Relaxed structures: Pa-3 PtP2(100) on F-43m GaAs(100)

1 cell of PtP2(100) on 2 of GaAs(100), with [001] along [001]; the film is strained by −1.1% and −1.1% in the plane and +0.5% along its normal. The learned potential PET-MAD placed the film on the substrate, for up to three pairs of terminations. DFT then relaxed up to 6 Å on each side of the interface, with the rest of the substrate held and the rest of the film rigid, and the same atoms of each slab alone.

The interface (16 As, 16 Ga, 32 P and 16 Pt atoms), relaxed in r2SCAN+rVV10:
80
Lattice="3.9949 3.9949 0 -3.9949 3.9949 0 0 0 57.6" pbc="T T F"
Ga -3.994 3.994 7.072
As -0.006 2.286 7.167
As -0.003 5.702 7.167
Ga 1.994 1.995 8.674
Ga 1.993 5.991 8.674
As -2 3.992 10.122
As 1.999 3.991 10.121
Ga 0 0 11.53
Ga 0 3.995 11.53
As 0 1.998 12.942
As 0 5.992 12.942
Ga -1.998 1.998 14.354
Ga 1.998 1.998 14.354
As -1.998 3.995 15.767
As 1.997 3.995 15.767
Ga 0 0 17.179
Ga 0 3.995 17.179
As 0 1.998 18.592
As 0 5.992 18.592
Ga -1.998 1.998 20.004
Ga 1.998 1.998 20.004
As -1.998 3.995 21.416
As 1.997 3.995 21.416
Ga -0.002 0.007 22.845
Ga 0.002 3.983 22.809
As 0.049 5.963 24.227
As 0.048 2.023 24.257
Ga -1.955 1.978 25.675
Ga -1.915 5.915 25.665
As 1.919 3.943 27.01
As -2.517 3.987 27.017
Ga -0.238 3.695 28.024
P 2.75 3.847 29.202
P -2.294 4.784 29.295
Pt -0.253 1.887 29.849
Pt -0.279 5.794 29.839
P -2.292 2.918 30.421
P 0.891 3.858 30.439
P -0.284 0.936 32.088
P -1.177 5.817 32.093
Pt -2.292 3.811 32.712
Pt 1.711 3.821 32.719
P -0.289 2.7 33.345
P 0.583 5.814 33.348
P 2.579 3.812 34.938
P -2.292 4.685 34.938
Pt -0.293 1.812 35.577
Pt -0.292 5.808 35.576
P -2.289 2.937 36.212
P 0.83 3.808 36.214
P -0.291 0.939 37.81
P -1.166 5.807 37.81
Pt -2.291 3.81 38.447
Pt 1.705 3.811 38.448
P -0.294 2.688 39.087
P 0.582 5.81 39.086
P 2.579 3.812 40.683
P -2.292 4.685 40.682
Pt -0.293 1.812 41.321
Pt -0.292 5.808 41.321
P -2.289 2.937 41.957
P 0.83 3.808 41.958
P -0.291 0.939 43.554
P -1.166 5.807 43.554
Pt -2.291 3.81 44.191
Pt 1.705 3.811 44.192
P -0.294 2.688 44.831
P 0.582 5.81 44.83
P 2.588 3.808 46.428
P -2.295 4.696 46.427
Pt -0.298 1.805 47.045
Pt -0.302 5.805 47.046
P -2.299 2.924 47.672
P 0.815 3.804 47.672
P -0.29 0.944 49.369
P -1.17 5.811 49.37
Pt -2.272 3.778 49.824
Pt 1.671 3.835 49.823
P -0.277 2.781 50.531
P 0.671 5.827 50.526

The strained slab of Pa-3 PtP2(100) alone (32 P and 16 Pt atoms), relaxed in r2SCAN+rVV10:
48
Lattice="3.9949 3.9949 0 -3.9949 3.9949 0 0 0 34.56" pbc="T T F"
P 2.735 3.901 6.6
P -2.177 4.817 6.599
Pt -0.204 1.829 7.359
Pt -0.254 5.874 7.359
P -2.221 3.008 7.81
P 0.925 3.857 7.809
P -0.275 0.94 9.462
P -1.144 5.801 9.463
Pt -2.26 3.812 10.095
Pt 1.73 3.819 10.095
P -0.266 2.701 10.734
P 0.618 5.811 10.735
P 2.601 3.812 12.334
P -2.269 4.685 12.334
Pt -0.271 1.812 12.973
Pt -0.27 5.807 12.972
P -2.267 2.937 13.608
P 0.853 3.808 13.609
P -0.269 0.939 15.206
P -1.144 5.807 15.205
Pt -2.269 3.81 15.842
Pt 1.728 3.811 15.843
P -0.272 2.688 16.482
P 0.604 5.81 16.482
P 2.601 3.812 18.078
P -2.269 4.685 18.078
Pt -0.271 1.812 18.717
Pt -0.27 5.807 18.716
P -2.267 2.937 19.352
P 0.853 3.808 19.353
P -1.144 5.807 20.949
P -0.269 0.939 20.95
Pt -2.269 3.81 21.586
Pt 1.728 3.811 21.588
P -0.272 2.688 22.227
P 0.604 5.81 22.226
P 2.611 3.807 23.823
P -2.272 4.696 23.823
Pt -0.276 1.804 24.441
Pt -0.28 5.804 24.441
P -2.277 2.924 25.068
P 0.838 3.803 25.068
P -0.268 0.944 26.765
P -1.147 5.811 26.766
Pt -2.25 3.777 27.22
Pt 1.694 3.835 27.219
P -0.254 2.781 27.926
P 0.694 5.827 27.922

The interface (16 As, 16 Ga, 32 P and 16 Pt atoms), relaxed in r2SCAN+rVV10:
80
Lattice="3.9949 3.9949 0 -3.9949 3.9949 0 0 0 60.48" pbc="T T F"
As 0.002 5.972 7.72
Ga -1.498 5.989 9.505
Ga 1.494 5.989 9.512
As -1.999 3.994 10.832
As 1.998 3.991 10.833
Ga 0 0.022 12.265
Ga -0.001 3.974 12.264
As 0 1.998 13.68
As 0 5.992 13.68
Ga -1.998 1.998 15.092
Ga 1.998 1.998 15.092
As -1.998 3.995 16.504
As 1.997 3.995 16.504
Ga 0 0 17.917
Ga 0 3.995 17.917
As 0 1.998 19.329
As 0 5.992 19.329
Ga -1.998 1.998 20.742
Ga 1.998 1.998 20.742
As -1.998 3.995 22.154
As 1.997 3.995 22.154
Ga 0 0 23.567
Ga 0 3.995 23.567
As -0.025 1.998 24.946
As 0.009 5.993 25.01
Ga 1.942 2.015 26.349
Ga -1.957 1.973 26.428
As 1.998 3.949 27.849
As -1.994 4.032 27.756
Ga -0.036 4.186 29.194
Ga 0.057 7.896 29.205
As -0.228 2.045 30.212
P -0.126 4.903 31.427
P -3.212 3.733 31.483
Pt 1.763 1.828 32.084
Pt 1.942 5.852 32.147
P -0.128 3.049 32.713
P 2.967 3.79 32.676
P -2.139 4.968 34.308
P 0.996 5.843 34.32
Pt -0.132 7.826 34.941
Pt -0.128 3.866 34.952
P -1.237 1.851 35.586
P 1.863 2.73 35.584
P -3.253 3.856 37.178
P -0.133 4.729 37.178
Pt -2.13 5.851 37.816
Pt 1.866 5.852 37.816
P -0.131 2.981 38.452
P 2.989 3.853 38.453
P -2.128 4.978 40.05
P 0.992 5.851 40.049
Pt -0.133 3.854 40.686
Pt -0.131 7.85 40.687
P -1.255 1.859 41.326
P 1.864 2.733 41.326
P -3.253 3.856 42.922
P -0.133 4.729 42.922
Pt -2.13 5.851 43.561
Pt 1.866 5.852 43.56
P -0.131 2.981 44.196
P 2.989 3.853 44.197
P -2.128 4.978 45.794
P 0.992 5.851 45.793
Pt -0.133 3.854 46.43
Pt -0.131 7.85 46.431
P -1.255 1.859 47.07
P 1.864 2.733 47.071
P -3.243 3.852 48.667
P -0.136 4.74 48.667
Pt -2.135 5.844 49.285
Pt 1.856 5.849 49.285
P -0.141 2.968 49.912
P 2.974 3.848 49.912
P -2.127 4.983 51.609
P 0.989 5.855 51.61
Pt -0.114 3.822 52.064
Pt 3.83 3.879 52.063
P -1.165 1.876 52.766
P 1.882 2.826 52.77
